Relaxed structures from a DFT study of the etch step *Al + *NH2 + HF(g) → *Al-F + NH3(g) (HF turning NH2 into NH3) on AlN(0001), with NH2 on three in four of the top Al atoms and NH3 on the rest

They can include metastable forms, forms that only their symmetry keeps from distorting, and reference structures, such as a clean host or a free molecule. Many lattices were held, and may come from another functional. Learned potentials proposed many of the starting structures, and made any amorphous part.

A slab (48 Al, 1 F, 37 H and 60 N atoms), relaxed in r2SCAN+rVV10 with the first 57 atoms held:
146
Lattice="10.7517 0 0 -5.3759 9.3113 0 0 0 27.5" pbc="T T F"
H 1.787 0.009 6
H -0.886 1.552 6
H 1.786 3.095 6
H 7.163 3.113 6
H 4.49 4.656 6
H 1.787 6.216 6
H 7.163 6.199 6
H -0.885 7.759 6
H 1.787 9.303 6
N 7.169 0.002 7.022
N 4.48 1.552 7.023
N 9.854 1.552 7.022
N 1.793 3.106 7.022
N 7.169 3.103 7.022
N -0.896 4.656 7.023
N 4.478 4.656 7.022
N -3.583 6.209 7.023
N 1.793 6.206 7.022
N -0.897 7.76 7.023
N 4.48 7.759 7.023
N -3.583 9.31 7.023
Al 3.621 0.063 7.587
Al 0.896 1.552 7.617
Al 6.199 1.552 7.587
Al 3.62 3.041 7.587
Al -1.755 3.167 7.587
Al 0.823 4.656 7.587
Al 6.272 4.656 7.617
Al -1.755 6.144 7.587
Al 3.62 6.271 7.587
Al 0.896 7.76 7.617
Al 6.199 7.759 7.587
Al 3.621 9.248 7.587
N 3.584 0 9.482
N 8.96 0 9.482
N 0.896 1.552 9.482
N 6.272 1.552 9.482
N -1.792 3.104 9.482
N 3.584 3.104 9.482
N 0.896 4.656 9.482
N 6.272 4.656 9.482
N -1.792 6.207 9.482
N 3.584 6.207 9.482
N -4.48 7.759 9.482
N 0.896 7.759 9.482
Al 1.792 0 10.07
Al 7.168 0 10.07
Al -0.896 1.552 10.07
Al 4.48 1.552 10.07
Al 1.792 3.104 10.07
Al 7.168 3.104 10.07
Al -0.896 4.656 10.07
Al 4.48 4.656 10.07
Al -3.584 6.207 10.07
Al 1.792 6.207 10.07
Al -0.896 7.759 10.07
Al 4.48 7.759 10.07
N 1.788 0.006 11.945
N 1.785 3.104 11.949
N 4.485 4.655 11.95
N 1.793 6.21 11.949
N 7.166 6.202 11.949
N -0.891 7.756 11.949
N 1.79 9.308 11.949
N -0.893 1.549 11.951
N 4.48 1.557 11.953
N 7.169 3.11 11.951
N -0.895 4.653 11.957
N 4.479 7.758 11.957
Al 3.58 -0.001 12.54
Al 8.956 0.002 12.567
Al 0.894 1.555 12.58
Al 6.279 1.556 12.558
Al 3.574 3.112 12.559
Al 8.96 3.097 12.573
Al 0.9 4.661 12.573
Al 6.271 4.655 12.586
Al -1.797 6.204 12.557
Al 3.583 6.2 12.569
Al -4.474 7.759 12.557
Al 0.902 7.756 12.574
N 6.274 1.558 14.436
N 3.565 3.108 14.437
N -1.796 6.211 14.442
N -4.467 7.76 14.432
N -1.792 9.309 14.416
N 3.574 9.305 14.45
N 0.897 1.553 14.456
N -1.785 3.094 14.454
N 0.898 4.673 14.454
N 6.273 4.655 14.467
N 3.589 6.196 14.45
N 0.895 7.757 14.45
Al 4.475 1.558 14.948
Al -0.896 4.662 15.008
Al -0.899 7.756 14.992
Al 4.488 7.753 14.978
Al 1.794 0.004 15.052
Al 7.158 0.005 15.073
Al 9.861 1.536 15.09
Al 1.773 3.111 15.081
Al 7.175 3.103 15.087
Al 4.482 4.642 15.079
Al -3.586 6.209 15.083
Al 1.802 6.221 15.101
N 6.971 0.009 16.914
N 1.889 0.065 16.915
N 9.857 1.323 16.925
N 4.414 1.594 16.882
N 1.609 3.148 16.915
N 7.235 3.161 16.928
N -0.939 4.539 16.908
N 4.517 4.465 16.923
N 7.08 6.217 16.94
N 1.925 6.362 16.93
N 4.584 7.733 16.904
N -0.889 7.945 16.891
H -0.042 8.535 17.047
H -0.236 3.816 17.116
H 1.085 0.596 17.245
H 3.531 1.157 17.201
H 4.473 2.592 17.156
H -1.868 4.164 17.15
H 5.409 7.164 17.187
H -1.691 8.502 17.192
H 4.708 8.712 17.208
H 5.214 1.094 17.272
H 7.098 5.247 17.258
H 2.635 5.77 17.344
H 3.708 7.358 17.284
H 9.001 1.005 17.359
H 1.672 4.033 17.403
H 3.642 4.284 17.399
H -3.606 8.474 17.368
H 1.9 8.488 17.412
H 7.142 0.839 17.463
H -0.423 1.971 17.542
H 1.898 2.406 17.536
H 7.868 2.586 17.464
H 6.387 3.334 17.453
H 5.075 5.091 17.491
H -2.916 6.645 17.465
H -0.724 5.307 17.615
H 1.144 6.379 17.592
H -0.745 7.176 17.645
F -0.385 6.279 18.689

A slab (48 Al, 1 F, 37 H and 60 N atoms), relaxed in r2SCAN+rVV10 with the first 57 atoms held:
146
Lattice="10.7517 0 0 -5.3759 9.3113 0 0 0 27.5" pbc="T T F"
H 1.787 0.009 6
H -0.886 1.552 6
H 1.786 3.095 6
H 7.163 3.113 6
H 4.49 4.656 6
H 1.787 6.216 6
H 7.163 6.199 6
H -0.885 7.759 6
H 1.787 9.303 6
N 7.169 0.002 7.022
N 4.48 1.552 7.023
N 9.854 1.552 7.022
N 1.793 3.106 7.022
N 7.169 3.103 7.022
N -0.896 4.656 7.023
N 4.478 4.656 7.022
N -3.583 6.209 7.023
N 1.793 6.206 7.022
N -0.897 7.76 7.023
N 4.48 7.759 7.023
N -3.583 9.31 7.023
Al 3.621 0.063 7.587
Al 0.896 1.552 7.617
Al 6.199 1.552 7.587
Al 3.62 3.041 7.587
Al -1.755 3.167 7.587
Al 0.823 4.656 7.587
Al 6.272 4.656 7.617
Al -1.755 6.144 7.587
Al 3.62 6.271 7.587
Al 0.896 7.76 7.617
Al 6.199 7.759 7.587
Al 3.621 9.248 7.587
N 3.584 0 9.482
N 8.96 0 9.482
N 0.896 1.552 9.482
N 6.272 1.552 9.482
N -1.792 3.104 9.482
N 3.584 3.104 9.482
N 0.896 4.656 9.482
N 6.272 4.656 9.482
N -1.792 6.207 9.482
N 3.584 6.207 9.482
N -4.48 7.759 9.482
N 0.896 7.759 9.482
Al 1.792 0 10.07
Al 7.168 0 10.07
Al -0.896 1.552 10.07
Al 4.48 1.552 10.07
Al 1.792 3.104 10.07
Al 7.168 3.104 10.07
Al -0.896 4.656 10.07
Al 4.48 4.656 10.07
Al -3.584 6.207 10.07
Al 1.792 6.207 10.07
Al -0.896 7.759 10.07
Al 4.48 7.759 10.07
N 1.788 3.099 11.946
N 1.789 6.208 11.948
N 7.157 6.203 11.944
N -0.889 7.752 11.947
N 1.792 9.31 11.938
N 1.795 0 11.952
N 4.478 1.548 11.96
N -0.89 1.558 11.951
N 7.172 3.114 11.951
N -0.893 4.661 11.95
N 4.479 4.657 11.955
N 4.476 7.757 11.961
Al 8.956 0.009 12.548
Al 6.284 1.553 12.538
Al 0.9 1.552 12.573
Al -1.781 3.118 12.577
Al 3.574 3.108 12.555
Al 0.898 4.656 12.579
Al 6.267 4.657 12.577
Al -1.801 6.205 12.559
Al 3.567 6.202 12.583
Al -4.477 7.758 12.556
Al 0.904 7.758 12.576
Al -1.786 9.29 12.566
N 8.955 0.017 14.426
N 6.284 1.558 14.414
N 3.575 3.097 14.44
N 0.911 4.63 14.446
N -1.846 6.211 14.426
N -4.481 7.765 14.44
N 0.921 7.788 14.438
N 0.905 1.539 14.454
N -1.775 3.13 14.457
N 6.259 4.654 14.462
N 3.565 6.204 14.471
N -1.769 9.275 14.455
Al 4.491 1.544 14.923
Al 7.169 0.011 15.034
Al -0.894 1.559 15.046
Al 7.178 3.103 15.038
Al 7.146 6.208 15.047
Al 4.468 7.768 14.961
Al -3.57 9.309 15.045
Al 1.78 3.097 15.056
Al 4.466 4.649 15.064
Al -0.872 4.722 15.108
Al -0.852 7.683 15.092
Al 1.733 6.207 15.186
F -0.038 6.228 16.137
N 1.87 0.079 16.931
N 9.898 1.404 16.911
N 4.507 1.66 16.868
N 7.167 3.051 16.912
N 1.618 3.184 16.916
N 4.58 4.479 16.927
N 7.072 6.201 16.927
N 4.56 7.894 16.89
N 1.635 9.227 16.91
N -1.15 4.302 17.036
N 2.201 6.292 17.014
N -1.034 8.184 17.041
H 4.609 2.672 17.09
H 1.8 8.237 17.139
H 4.653 8.913 17.124
H 5.318 1.155 17.238
H -2.019 3.733 17.199
H 5.355 7.335 17.227
H 1.13 0.679 17.281
H 3.635 1.294 17.258
H -0.1 1.997 17.256
H 7.119 2.118 17.302
H 6.326 3.514 17.253
H -0.291 3.815 17.321
H 1.803 4.12 17.269
H 7.173 5.272 17.325
H 3.061 5.871 17.331
H 3.684 7.538 17.284
H -0.126 8.638 17.26
H -1.833 8.798 17.264
H 9.076 1.74 17.4
H 3.731 4.305 17.448
H 5.134 5.166 17.428
H -3.016 6.773 17.435
H -3.731 8.498 17.361
H 7.713 0.389 17.468
H 2.041 2.52 17.551
H -1.218 5.151 17.581
H -1.072 7.355 17.621
H 1.486 6.13 17.711

A slab (48 Al, 1 F, 34 H and 59 N atoms), relaxed in r2SCAN+rVV10 with the first 57 atoms held:
142
Lattice="10.7517 0 0 -5.3759 9.3113 0 0 0 27.5" pbc="T T F"
H 1.787 0.009 6
H -0.886 1.552 6
H 1.786 3.095 6
H 7.163 3.113 6
H 4.49 4.656 6
H 1.787 6.216 6
H 7.163 6.199 6
H -0.885 7.759 6
H 1.787 9.303 6
N 7.169 0.002 7.022
N 4.48 1.552 7.023
N 9.854 1.552 7.022
N 1.793 3.106 7.022
N 7.169 3.103 7.022
N -0.896 4.656 7.023
N 4.478 4.656 7.022
N -3.583 6.209 7.023
N 1.793 6.206 7.022
N -0.897 7.76 7.023
N 4.48 7.759 7.023
N -3.583 9.31 7.023
Al 3.621 0.063 7.587
Al 0.896 1.552 7.617
Al 6.199 1.552 7.587
Al 3.62 3.041 7.587
Al -1.755 3.167 7.587
Al 0.823 4.656 7.587
Al 6.272 4.656 7.617
Al -1.755 6.144 7.587
Al 3.62 6.271 7.587
Al 0.896 7.76 7.617
Al 6.199 7.759 7.587
Al 3.621 9.248 7.587
N 3.584 0 9.482
N 8.96 0 9.482
N 0.896 1.552 9.482
N 6.272 1.552 9.482
N -1.792 3.104 9.482
N 3.584 3.104 9.482
N 0.896 4.656 9.482
N 6.272 4.656 9.482
N -1.792 6.207 9.482
N 3.584 6.207 9.482
N -4.48 7.759 9.482
N 0.896 7.759 9.482
Al 1.792 0 10.07
Al 7.168 0 10.07
Al -0.896 1.552 10.07
Al 4.48 1.552 10.07
Al 1.792 3.104 10.07
Al 7.168 3.104 10.07
Al -0.896 4.656 10.07
Al 4.48 4.656 10.07
Al -3.584 6.207 10.07
Al 1.792 6.207 10.07
Al -0.896 7.759 10.07
Al 4.48 7.759 10.07
N 1.793 0.005 11.949
N -0.89 1.549 11.946
N 7.166 3.111 11.946
N 7.162 6.206 11.948
N 1.788 9.306 11.944
N 4.478 1.554 11.954
N 1.788 3.102 11.953
N -0.895 4.656 11.956
N 4.482 4.653 11.953
N 1.793 6.21 11.951
N -0.891 7.757 11.951
N 4.48 7.757 11.958
Al 8.955 0.003 12.555
Al 0.898 1.552 12.583
Al 6.278 1.554 12.551
Al 3.578 3.107 12.572
Al 8.959 3.096 12.554
Al 0.902 4.658 12.57
Al 6.269 4.658 12.583
Al -1.801 6.207 12.555
Al 3.583 6.2 12.572
Al -4.474 7.764 12.565
Al 0.9 7.757 12.576
Al -1.792 9.309 12.557
N 8.949 0.002 14.429
N 6.282 1.556 14.42
N 8.963 3.094 14.43
N -1.807 6.207 14.437
N -4.473 7.776 14.445
N -1.778 9.301 14.44
N 0.899 1.549 14.46
N 3.573 3.099 14.457
N 0.896 4.665 14.454
N 6.269 4.661 14.462
N 3.585 6.2 14.459
N 0.894 7.756 14.455
Al 4.494 1.551 14.98
Al -0.905 4.652 14.969
Al -0.895 7.747 15.009
Al 4.479 7.767 14.976
Al 1.809 0.013 15.081
Al 7.164 0.004 15.068
Al 9.856 1.541 15.065
Al 1.776 3.105 15.093
Al 7.172 3.105 15.057
Al 4.481 4.643 15.095
Al 1.797 6.215 15.097
Al 7.149 6.216 15.086
F -0.903 7.673 16.725
N 2.006 0.118 16.916
N 7.057 0.056 16.919
N 9.912 1.423 16.92
N 4.58 1.494 16.903
N 1.62 3.157 16.932
N 7.246 3.167 16.917
N 4.508 4.502 16.937
N -1.019 4.618 16.906
N 7.007 6.24 16.934
N 1.828 6.321 16.937
N 4.502 7.834 16.904
H -1.906 4.103 17.143
H 5.427 0.94 17.173
H -0.019 1.941 17.237
H 6.38 3.6 17.242
H 5.328 7.301 17.23
H 4.558 8.842 17.172
H 3.707 1.071 17.25
H 7.228 2.244 17.343
H 4.671 2.455 17.251
H -0.21 4.097 17.264
H -1.05 5.553 17.306
H 3.629 7.433 17.26
H 1.497 8.437 17.282
H -2.764 8.735 17.337
H 7.901 0.351 17.397
H 9.139 1.856 17.415
H 1.775 4.03 17.417
H 3.664 4.207 17.408
H 7.159 5.347 17.391
H -3.155 6.908 17.413
H 1.184 0.211 17.501
H 1.979 2.379 17.474
H 4.989 5.199 17.492
H 2.463 5.776 17.502
H 0.999 6.54 17.474
